Relaxed structures from a DFT study of interstitial C near the interface of SiO2 on 4H-SiC(1-100)

They can include metastable forms and reference structures, such as a clean host or a free molecule. Learned potentials proposed many of the starting structures, and made any amorphous part.

A periodic cell (C81H4O69Si112, charge -1, net moment 1 μB), relaxed in r2SCAN:
266
Lattice="12.3112 0 0 0 10.0772 0 -0.1149 0.7693 25.09" pbc="T T T"
Si 7.625 5.163 0.177
Si 4.531 5.275 0.169
C 7.763 7.068 0.203
C 1.494 7.181 0.235
C 4.608 7.188 0.153
H 3.04 10.023 0.168
Si 10.751 5.139 0.345
Si 1.481 5.29 0.311
C 10.745 7.031 0.369
C 6.078 4.572 1.044
Si 6.099 2.688 1.133
Si 3.03 2.778 1.115
C 9.154 4.535 1.12
Si 3.059 7.758 1.13
Si 6.166 7.768 1.054
Si 12.298 2.647 1.153
Si 9.186 2.691 1.222
C 12.303 4.532 1.169
C 3.037 4.672 1.178
Si 9.216 7.753 1.198
Si 12.284 7.756 1.181
C 3.047 9.625 1.192
C 9.194 9.648 1.175
C 12.237 9.634 1.187
C 6.17 9.651 1.155
Si 1.502 0.189 2.037
Si 4.595 0.198 2.019
C 1.532 2.082 2.02
C 4.554 2.097 1.996
Si 7.666 0.184 2.087
Si 10.726 0.18 2.093
C 7.633 2.08 2.061
C 10.746 2.075 2.063
C 6.15 7.11 2.848
Si 3.048 5.243 2.945
Si 6.112 5.21 2.872
Si 9.181 5.204 2.913
Si 12.284 5.194 2.946
C 3.056 7.131 2.913
C 9.209 7.101 2.945
C 12.288 7.095 2.937
Si 1.518 2.698 3.808
Si 4.572 2.702 3.794
Si 7.649 2.697 3.825
Si 10.745 2.694 3.829
C 1.513 4.588 3.834
C 4.587 4.593 3.799
C 7.644 4.585 3.795
C 10.729 4.582 3.81
Si 1.515 7.739 3.821
Si 4.604 7.745 3.782
Si 7.664 7.727 3.811
Si 10.749 7.723 3.836
C 1.503 9.627 3.812
C 4.596 9.633 3.797
C 7.667 9.615 3.84
C 10.738 9.613 3.846
Si 3.049 0.176 4.696
Si 6.123 0.178 4.708
Si 9.203 0.171 4.73
Si 12.284 0.174 4.717
C -0.02 2.072 4.696
C 3.045 2.072 4.691
C 6.107 2.072 4.687
C 9.2 2.069 4.698
Si 1.506 5.216 5.614
Si 4.589 5.217 5.583
Si 7.656 5.214 5.587
Si 10.736 5.212 5.597
C 1.512 7.11 5.598
C 4.597 7.113 5.564
C 7.665 7.106 5.583
C 10.746 7.104 5.603
Si -0.025 2.692 6.476
Si 3.042 2.694 6.471
Si 6.114 2.691 6.467
Si 9.206 2.69 6.475
C 3.051 4.585 6.487
C 6.117 4.58 6.464
C 9.202 4.581 6.475
C 12.27 4.582 6.493
Si -0.03 7.729 6.5
Si 3.058 7.731 6.479
Si 6.13 7.734 6.475
Si 9.205 7.729 6.489
C -0.027 9.616 6.487
C 3.047 9.619 6.469
C 6.126 9.622 6.475
C 9.209 9.617 6.493
C 4.571 2.069 7.338
C 7.661 2.066 7.329
C 10.755 2.069 7.348
C 1.507 2.067 7.361
Si 1.51 10.249 7.374
Si 10.75 10.248 7.385
Si 4.583 10.251 7.359
Si 7.668 10.251 7.372
Si 6.12 5.208 8.244
C 6.137 7.103 8.238
Si 3.053 5.21 8.282
Si 9.201 5.21 8.267
Si 12.26 5.208 8.287
C -0.036 7.101 8.279
C 3.059 7.105 8.259
C 9.206 7.102 8.258
Si 1.501 2.68 9.146
Si 4.573 2.693 9.114
Si 7.669 2.683 9.106
Si 10.746 2.69 9.132
C 1.491 4.571 9.147
C 7.655 4.578 9.104
Si 4.615 7.725 9.143
C 4.589 9.612 9.119
C 7.675 9.616 9.137
C 4.599 4.582 9.165
C 10.722 4.582 9.204
Si 1.515 7.727 9.15
Si 7.669 7.733 9.151
Si 10.727 7.719 9.18
C 1.507 9.614 9.15
C 10.754 9.605 9.155
C 6.105 2.067 9.923
C 9.226 2.053 9.941
C -0.032 2.067 10.042
C 3.035 2.053 10.017
Si 3.06 10.232 10.022
Si 6.13 10.264 10.001
Si 9.216 10.253 10.041
Si -0.033 10.239 10.062
Si 1.49 5.207 10.919
Si 7.64 5.212 10.871
C 1.52 7.103 10.924
C 4.65 7.098 10.92
C 7.671 7.112 10.924
Si 4.65 5.2 10.982
Si 10.696 5.206 11.039
C 10.708 7.097 10.982
Si 6.18 2.633 11.7
Si 9.161 2.607 11.741
C 6.124 9.649 11.749
Si 3.053 2.702 11.787
Si 12.237 2.692 11.827
C 9.096 4.495 11.804
C 3.038 4.579 11.76
Si -0.039 7.718 11.796
Si 3.107 7.692 11.775
Si 6.161 7.798 11.816
C 3.074 9.576 11.797
C 9.239 9.625 11.817
C 6.2 4.542 11.862
C -0.041 4.593 11.913
Si 9.171 7.773 11.864
C -0.032 9.578 11.863
C 7.665 2.001 12.445
C 10.714 2.036 12.639
C 4.588 2.082 12.595
Si 7.668 10.337 12.627
C 1.499 2.005 12.676
Si 1.539 10.166 12.663
Si 4.615 10.271 12.667
Si 10.743 10.25 12.767
O 8.663 4.709 13.213
O 3.265 6.933 13.234
O -0.056 7.051 13.297
Si 3.031 5.327 13.447
O 6.343 7.505 13.439
O 8.944 7.458 13.485
Si 7.061 4.438 13.604
Si 0.106 5.454 13.602
H 10.639 2.451 13.653
C 1.102 2.176 14.068
O 7.639 9.669 14.138
H 4.627 9.799 14.067
Si 4.783 2.949 14.183
O 1.598 5.199 14.175
O 1.723 9.648 14.189
O 4.139 4.485 14.272
Si 7.641 8.048 14.312
O 6.366 3.166 14.411
O 10.812 9.803 14.351
O 11.403 5.056 14.793
O 6.856 5.444 14.883
O 1.48 2.711 15.054
O 4.128 2.161 15.424
Si 1.742 8.993 15.658
O 2.785 7.751 15.755
O 7.662 7.846 15.932
Si 11.187 9.435 15.884
O 0.22 8.516 15.964
Si 6.148 5.272 16.342
Si 11.304 4.695 16.364
O 10.983 3.117 16.505
O 5.109 6.517 16.452
O 9.961 8.73 16.636
O 2.243 10.125 16.723
O 11.56 0.647 16.772
Si 3.998 7.595 16.829
Si 4.132 2.937 16.852
O 5.418 3.904 16.851
O 10.071 5.487 17.031
O 2.914 3.961 17.101
O 4.604 9.111 17.076
O 0.394 4.973 17.167
Si 8.502 8.386 17.233
O 7.364 5.276 17.377
Si 11.697 2.051 17.486
Si 3.552 10.228 17.687
O 0.911 2.475 17.818
Si 1.501 3.985 17.85
O 4.109 1.664 17.877
Si 8.788 5.569 18.017
O 7.765 9.667 17.967
O 3.273 7.169 18.223
O 8.681 7.18 18.347
O 10.994 2.106 18.94
O 8.947 4.404 19.165
O 3.169 9.671 19.171
O 1.81 4.417 19.379
Si 3.325 8.094 19.55
Si 8.016 10.238 19.494
O 9.586 9.82 19.628
O 7.893 1.823 19.772
O 4.799 7.861 20.166
Si 8.573 3.28 20.307
O 11.683 8.184 20.348
Si 11.273 2.175 20.532
O 2.071 7.669 20.457
O 7.016 9.358 20.485
Si 10.665 9.401 20.749
Si 1.199 4.372 20.866
O 0.193 3.111 20.988
O 11.534 0.663 21.07
O 9.903 2.812 21.114
O 0.387 5.77 21.076
Si 0.607 7.377 21.064
Si 6.111 8.107 21.069
O 6.927 6.705 21.221
O 7.773 4.206 21.417
O 2.429 4.152 21.937
O 9.668 8.997 21.949
Si 7.791 5.671 22.143
O 9.235 6.442 22.335
O 5.511 8.348 22.548
O 0.612 7.919 22.575
Si 9.374 7.902 23.065
O 2.94 8.96 23.111
Si 2.74 4.51 23.483
Si 1.409 8.796 23.647
Si 4.476 8.928 23.619
O 4.092 5.42 23.745
O 7.304 5.485 23.696
O 0.78 10.313 23.688
O 4.956 10.499 23.74
O 7.644 0.895 23.853
O 10.495 0.867 23.887
O 1.455 5.423 23.9
O 8.001 8.248 23.905
H 10.693 5.494 24.023
O 10.654 8.125 24.042
Si 11.984 1.037 24.563
Si 6.17 1.115 24.553
Si 9.069 1.199 24.597
O 2.858 3.26 24.555
O 5.96 2.725 24.739
O -0.094 2.656 24.759
O 9.077 2.822 24.808

A periodic cell (C81H4O69Si112, charge -1, net moment 1 μB), relaxed in r2SCAN:
266
Lattice="12.3112 0 0 0 10.0772 0 -0.1149 0.7693 25.09" pbc="T T T"
C 4.605 7.19 0.148
Si 7.621 5.165 0.175
Si 4.528 5.276 0.167
C 7.759 7.069 0.2
C 1.49 7.181 0.234
H 3.035 10.025 0.166
Si 10.748 5.141 0.342
Si 1.478 5.291 0.308
C 10.741 7.033 0.367
C 6.075 4.573 1.043
Si 6.095 2.689 1.131
Si 3.026 2.78 1.114
C 9.151 4.538 1.118
Si 3.056 7.759 1.126
Si 6.162 7.769 1.05
Si 12.294 2.648 1.151
Si 9.183 2.693 1.218
C 12.299 4.534 1.167
C 3.034 4.673 1.177
Si 9.212 7.755 1.194
Si 12.28 7.757 1.179
C 3.043 9.627 1.19
C 9.191 9.65 1.171
C 12.233 9.636 1.185
C 6.167 9.653 1.152
Si 1.498 0.191 2.035
Si 4.592 0.2 2.016
C 1.528 2.084 2.02
C 4.55 2.099 1.995
Si 7.663 0.186 2.084
Si 10.722 0.182 2.089
C 7.632 2.082 2.059
C 10.742 2.077 2.062
C 6.146 7.112 2.846
Si 3.043 5.246 2.943
Si 6.109 5.213 2.87
Si 9.178 5.207 2.91
Si 12.279 5.196 2.943
C 3.052 7.134 2.911
C 9.205 7.103 2.941
C 12.283 7.097 2.935
Si 1.512 2.701 3.809
Si 4.569 2.704 3.792
Si 7.648 2.7 3.822
Si 10.74 2.697 3.827
C 1.507 4.591 3.834
C 4.583 4.595 3.797
C 7.642 4.588 3.793
C 10.724 4.585 3.809
Si 1.51 7.741 3.819
Si 4.6 7.747 3.779
Si 7.661 7.73 3.808
Si 10.745 7.726 3.832
C 1.498 9.63 3.811
C 4.593 9.636 3.795
C 7.666 9.618 3.837
C 10.733 9.615 3.844
Si 3.045 0.178 4.693
Si 6.121 0.181 4.703
Si 9.201 0.174 4.728
Si 12.278 0.177 4.716
C 3.042 2.075 4.689
C 6.108 2.075 4.682
C 9.197 2.072 4.703
C 12.281 2.075 4.698
Si 1.497 5.218 5.614
Si 4.583 5.219 5.58
Si 7.654 5.217 5.584
Si 10.73 5.216 5.595
C 1.505 7.113 5.597
C 4.593 7.117 5.562
C 7.662 7.11 5.581
C 10.741 7.107 5.6
Si 3.038 2.697 6.468
Si 6.118 2.695 6.458
Si 9.205 2.695 6.481
Si 12.274 2.697 6.478
C 3.043 4.588 6.483
C 6.115 4.583 6.459
C 9.198 4.585 6.478
C 12.259 4.587 6.497
Si 3.051 7.735 6.476
Si 6.127 7.737 6.47
Si 9.202 7.733 6.488
Si 12.274 7.732 6.498
C 3.041 9.623 6.467
C 6.126 9.625 6.471
C 9.208 9.621 6.493
C 12.277 9.62 6.486
C 1.493 2.071 7.349
C 4.58 2.071 7.323
C 7.662 2.07 7.336
C 10.747 2.075 7.373
Si 1.502 10.254 7.371
Si 4.582 10.254 7.35
Si 7.667 10.254 7.367
Si 10.747 10.252 7.39
Si 6.114 5.212 8.237
C 6.134 7.107 8.234
Si 3.041 5.213 8.274
Si 9.197 5.214 8.27
Si 12.248 5.213 8.294
C 3.051 7.109 8.255
C 9.203 7.107 8.259
C 12.265 7.105 8.278
Si 1.486 2.686 9.131
Si 4.582 2.695 9.091
Si 7.665 2.691 9.114
C 1.479 4.577 9.146
C 4.59 4.585 9.148
C 7.65 4.582 9.102
Si 1.504 7.733 9.148
Si 4.609 7.728 9.135
Si 7.666 7.734 9.146
C 1.498 9.62 9.145
C 4.588 9.614 9.11
C 7.676 9.619 9.133
Si 10.751 2.696 9.168
C 10.707 4.588 9.228
Si 10.725 7.725 9.184
C 10.756 9.613 9.163
C 3.04 2.053 9.931
C 6.116 2.07 9.939
C 9.21 2.051 9.985
Si 3.053 10.235 10.008
Si 9.218 10.247 10.039
Si 6.125 10.262 9.987
C -0.028 2.083 10.081
Si -0.028 10.257 10.078
Si 1.475 5.216 10.924
Si 7.62 5.217 10.865
C 1.505 7.111 10.918
C 4.638 7.103 10.91
C 7.668 7.113 10.92
Si 4.616 5.209 10.958
C 10.707 7.112 10.99
Si 10.686 5.22 11.071
Si 3.031 2.681 11.675
Si 6.1 2.666 11.726
C 6.123 9.635 11.734
Si 9.211 2.644 11.773
C 9.051 4.503 11.838
C 3.024 4.578 11.751
C 6.161 4.57 11.826
Si -0.035 7.742 11.807
Si 3.09 7.703 11.762
Si 6.151 7.781 11.807
C 3.064 9.57 11.78
C 9.236 9.63 11.821
Si -0.011 2.706 11.914
C -0.052 4.612 11.933
Si 9.169 7.769 11.861
C -0.019 9.605 11.876
C 7.648 1.969 12.409
C 4.542 2.053 12.502
C 1.582 2.037 12.646
Si 4.596 10.271 12.63
Si 7.652 10.258 12.624
C 10.732 2.051 12.691
Si 1.566 10.238 12.681
Si 10.759 10.258 12.78
O 8.543 4.644 13.238
O 3.241 6.95 13.216
O 12.244 7.074 13.306
O 6.346 7.493 13.435
Si 3.015 5.345 13.454
O 8.941 7.446 13.481
Si 6.892 4.479 13.601
Si 0.096 5.476 13.616
H 10.668 2.448 13.713
C 2.158 2.548 14.035
H 4.629 9.821 14.038
Si 4.39 2.918 14.132
O 7.635 9.657 14.145
O 6.174 3.138 14.188
O 1.583 5.229 14.19
O 1.726 9.704 14.205
O 4.153 4.588 14.314
Si 7.642 8.025 14.322
O 10.822 9.802 14.358
O 11.385 5.075 14.798
O 6.792 5.418 14.918
O 1.431 2.521 15.005
O 4.279 2.095 15.53
O 2.828 7.796 15.743
Si 1.773 9.035 15.666
O 7.673 7.835 15.935
Si 11.208 9.428 15.891
O 0.254 8.534 15.97
Si 11.333 4.694 16.368
Si 6.141 5.268 16.4
O 10.995 3.119 16.503
O 5.117 6.52 16.531
O 9.978 8.703 16.619
O 11.542 0.641 16.787
O 2.27 10.14 16.76
Si 4.204 2.904 16.916
O 5.473 3.893 16.938
Si 3.999 7.61 16.857
O 2.965 3.924 17.109
O 0.443 4.954 17.135
O 10.123 5.493 17.072
O 4.621 9.113 17.14
Si 8.524 8.377 17.236
O 7.411 5.296 17.367
Si 11.709 2.051 17.482
Si 3.567 10.234 17.742
O 0.925 2.46 17.814
Si 1.538 3.96 17.829
O 4.139 1.658 17.975
Si 8.823 5.572 18.032
O 7.784 9.665 17.956
O 3.225 7.182 18.225
O 8.707 7.185 18.361
O 11.003 2.113 18.937
O 8.96 4.403 19.177
O 3.157 9.666 19.216
O 1.817 4.402 19.367
Si 8.023 10.232 19.488
Si 3.314 8.084 19.564
O 9.592 9.815 19.625
O 7.901 1.817 19.772
O 4.799 7.834 20.152
Si 8.583 3.273 20.311
O 11.685 8.173 20.351
Si 11.282 2.169 20.528
O 2.078 7.649 20.489
O 7.015 9.347 20.468
Si 10.671 9.395 20.746
Si 1.206 4.362 20.853
O 0.204 3.099 20.989
O 11.541 0.655 21.064
O 9.912 2.8 21.118
O 0.385 5.755 21.07
Si 0.604 7.362 21.072
Si 6.107 8.099 21.056
O 6.927 6.699 21.221
O 7.78 4.197 21.423
O 2.433 4.152 21.932
O 9.668 8.996 21.946
Si 7.792 5.666 22.142
O 9.234 6.441 22.337
O 5.502 8.352 22.532
O 0.601 7.906 22.583
Si 9.37 7.903 23.062
O 2.933 8.959 23.109
Si 2.738 4.509 23.478
Si 1.403 8.793 23.645
Si 4.472 8.928 23.61
O 4.089 5.419 23.745
O 7.302 5.482 23.695
O 0.774 10.31 23.685
O 4.953 10.498 23.737
O 7.64 0.897 23.851
O 10.492 0.869 23.885
O 1.453 5.423 23.898
O 7.995 8.249 23.901
H 10.691 5.496 24.021
O 10.646 8.13 24.042
Si 6.166 1.115 24.549
Si 11.98 1.037 24.559
Si 9.065 1.202 24.593
O 2.855 3.261 24.554
O 5.956 2.726 24.738
O -0.097 2.657 24.758
O 9.074 2.824 24.805

A periodic cell (C81H4O69Si112, charge -2), relaxed in r2SCAN:
266
Lattice="12.3112 0 0 0 10.0772 0 -0.1149 0.7693 25.09" pbc="T T T"
C 4.62 7.194 0.147
Si 7.633 5.169 0.174
Si 4.542 5.28 0.165
C 7.773 7.072 0.201
C 1.506 7.189 0.229
H 3.052 10.029 0.162
Si 10.764 5.144 0.338
Si 1.493 5.299 0.31
C 10.756 7.036 0.359
C 6.088 4.577 1.038
Si -0.001 2.653 1.147
Si 6.111 2.693 1.125
Si 3.042 2.783 1.113
C 9.166 4.541 1.108
Si 3.072 7.764 1.128
Si 6.177 7.773 1.053
C 6.183 9.656 1.147
Si 9.199 2.696 1.211
C 0.003 4.539 1.162
C 3.049 4.678 1.172
Si 9.229 7.758 1.193
Si 12.295 7.762 1.176
C 3.059 9.631 1.186
C 12.249 9.641 1.18
C 9.208 9.653 1.165
Si 1.515 0.194 2.034
Si 4.608 0.203 2.016
C 1.544 2.087 2.011
C 4.566 2.102 1.986
C 7.647 2.086 2.047
Si 7.68 0.189 2.081
Si 10.739 0.186 2.088
C 10.759 2.081 2.052
C 6.163 7.115 2.842
Si -0.014 5.2 2.942
Si 3.061 5.248 2.942
Si 6.125 5.215 2.869
Si 9.195 5.209 2.907
C -0.01 7.101 2.928
C 3.069 7.136 2.906
C 9.223 7.106 2.936
Si 1.53 2.703 3.803
Si 4.586 2.706 3.788
Si 7.664 2.702 3.814
Si 10.759 2.699 3.822
C 1.526 4.594 3.825
C 4.601 4.597 3.791
C 7.659 4.59 3.784
C 10.742 4.587 3.8
Si 1.528 7.744 3.82
Si 4.618 7.75 3.78
Si 7.679 7.732 3.808
Si 10.763 7.729 3.833
C 1.516 9.632 3.804
C 4.61 9.638 3.788
C 7.683 9.62 3.829
C 10.752 9.618 3.837
Si -0.013 0.18 4.716
Si 3.062 0.18 4.694
Si 6.138 0.183 4.702
Si 9.218 0.177 4.725
C -0.008 2.077 4.684
C 3.059 2.077 4.678
C 6.125 2.077 4.669
C 9.212 2.074 4.683
Si 1.52 5.22 5.612
Si 4.603 5.221 5.581
Si 7.672 5.219 5.581
Si 10.75 5.217 5.593
C 1.526 7.114 5.591
C 4.611 7.118 5.557
C 7.68 7.111 5.574
C 10.761 7.109 5.595
Si -0.012 2.696 6.47
Si 3.057 2.697 6.464
Si 6.133 2.695 6.452
Si 9.221 2.695 6.465
C -0.028 4.587 6.482
C 3.065 4.589 6.477
C 6.135 4.585 6.451
C 9.216 4.586 6.464
Si -0.015 7.734 6.501
Si 3.071 7.736 6.479
Si 6.146 7.739 6.47
Si 9.221 7.735 6.487
C -0.012 9.621 6.479
C 3.06 9.623 6.461
C 6.144 9.626 6.462
C 9.226 9.621 6.482
C 1.52 2.072 7.343
C 4.595 2.072 7.308
C 7.678 2.071 7.313
C 10.764 2.074 7.33
Si 1.523 10.255 7.377
Si 4.601 10.255 7.352
Si 7.685 10.255 7.365
Si 10.766 10.254 7.385
Si 6.137 5.213 8.237
C 6.154 7.107 8.227
Si -0.037 5.212 8.285
Si 3.066 5.213 8.28
Si 9.218 5.215 8.264
C -0.021 7.105 8.273
C 3.072 7.108 8.252
C 9.223 7.107 8.25
Si 1.514 2.676 9.142
Si 4.594 2.695 9.088
Si 7.688 2.687 9.097
Si 10.765 2.693 9.125
C 1.504 4.574 9.135
C 4.619 4.586 9.146
C 7.672 4.582 9.094
Si 4.63 7.728 9.139
Si 7.686 7.736 9.145
C 1.521 9.62 9.147
C 4.608 9.612 9.103
C 7.694 9.618 9.124
C 10.773 9.611 9.15
C 10.734 4.589 9.194
Si 1.528 7.736 9.155
Si 10.745 7.727 9.183
C 6.127 2.065 9.899
C 9.239 2.056 9.928
C -0.033 2.079 10.015
C 3.078 2.059 9.956
Si 3.079 10.243 10.02
Si 6.146 10.264 9.986
Si 9.236 10.258 10.035
Si -0.015 10.258 10.08
Si 1.501 5.209 10.916
Si 7.654 5.212 10.87
C 1.532 7.107 10.921
C 4.666 7.095 10.91
C 7.686 7.115 10.915
Si 4.659 5.193 10.973
Si 10.719 5.207 11.039
C 10.724 7.104 10.981
Si 6.185 2.63 11.677
Si 9.194 2.612 11.732
C 3.051 4.569 11.731
C 6.149 9.656 11.735
Si 3.015 2.665 11.758
C 6.213 4.531 11.846
C 9.114 4.498 11.795
Si -0.02 7.732 11.809
Si 3.121 7.7 11.772
Si 6.173 7.802 11.801
C 3.102 9.567 11.78
C 9.251 9.639 11.813
Si 0.02 2.673 11.856
C -0.029 4.597 11.903
Si 9.186 7.784 11.855
C -0.014 9.584 11.876
C 1.545 1.976 12.521
C 7.682 2.034 12.452
C 4.596 2.08 12.55
C 10.744 2.047 12.625
Si 1.58 10.264 12.649
Si 4.624 10.275 12.641
Si 7.682 10.356 12.622
Si 10.769 10.266 12.768
O 8.679 4.704 13.206
O 3.271 6.918 13.223
O -0.049 7.037 13.304
Si 3.03 5.308 13.415
O 6.347 7.505 13.428
O 8.95 7.467 13.477
H 10.654 2.464 13.636
Si 7.081 4.351 13.586
Si 0.118 5.435 13.592
H 4.657 9.811 14.045
Si 4.743 2.932 14.144
O 1.773 9.58 14.134
O 7.643 9.677 14.132
O 1.608 5.173 14.169
O 4.142 4.483 14.252
Si 7.642 8.055 14.293
O 6.325 3.121 14.425
O 10.773 9.826 14.366
C 0.676 1.954 14.79
O 11.421 5.034 14.805
O 6.869 5.386 14.858
O 1.202 2.824 15.305
O 4.027 2.178 15.384
Si 1.74 8.994 15.612
O 2.746 7.721 15.773
O 7.638 7.84 15.914
Si 11.158 9.459 15.891
O 0.21 8.576 15.967
Si 6.135 5.234 16.3
Si 11.279 4.694 16.373
O 5.098 6.486 16.409
O 10.916 3.125 16.564
O 9.949 8.686 16.619
O 2.254 10.131 16.679
Si 4.1 2.916 16.826
O 5.38 3.887 16.834
Si 3.986 7.557 16.804
O 11.433 0.632 16.886
O 10.046 5.503 17.026
O 4.602 9.072 17.049
O 2.871 3.905 17.149
O 0.359 4.952 17.206
Si 8.484 8.374 17.21
O 7.338 5.24 17.361
Si 11.605 2.054 17.556
Si 3.558 10.202 17.643
O 4.135 1.629 17.837
O 0.826 2.456 17.913
Si 1.455 3.955 17.888
Si 8.755 5.563 18.002
O 7.765 9.67 17.952
O 3.301 7.127 18.222
O 8.63 7.172 18.337
O 10.9 2.152 19.005
O 3.162 9.65 19.129
O 8.927 4.412 19.169
O 1.778 4.409 19.408
Si 3.326 8.08 19.526
Si 8.013 10.241 19.477
O 9.581 9.821 19.623
O 7.888 1.826 19.767
O 4.79 7.87 20.172
Si 8.551 3.288 20.311
O 2.068 7.665 20.437
O 11.684 8.203 20.351
O 7.01 9.367 20.471
Si 11.226 2.2 20.586
Si 10.656 9.411 20.748
Si 1.173 4.379 20.893
O 0.15 3.132 21.039
O 11.506 0.679 21.091
O 0.374 5.785 21.096
Si 0.609 7.39 21.061
Si 6.109 8.118 21.06
O 9.855 2.83 21.175
O 6.926 6.718 21.214
O 7.733 4.215 21.409
O 2.419 4.152 21.944
O 9.656 8.995 21.942
Si 7.779 5.678 22.137
O 9.231 6.439 22.328
O 5.523 8.361 22.544
O 0.626 7.937 22.568
Si 9.374 7.899 23.059
O 2.953 8.97 23.105
Si 2.745 4.517 23.485
Si 1.424 8.807 23.645
Si 4.488 8.937 23.617
O 4.099 5.426 23.739
O 7.301 5.495 23.691
O 0.796 10.325 23.683
O 4.968 10.508 23.734
O 7.657 0.9 23.846
O 10.509 0.87 23.881
O 1.463 5.435 23.897
O 8.005 8.25 23.9
H 10.708 5.501 24.016
O 10.658 8.125 24.029
Si 6.183 1.121 24.549
Si 11.997 1.044 24.559
Si 9.082 1.204 24.591
O 2.868 3.265 24.551
O -0.082 2.664 24.75
O 5.973 2.731 24.73
O 9.092 2.827 24.796
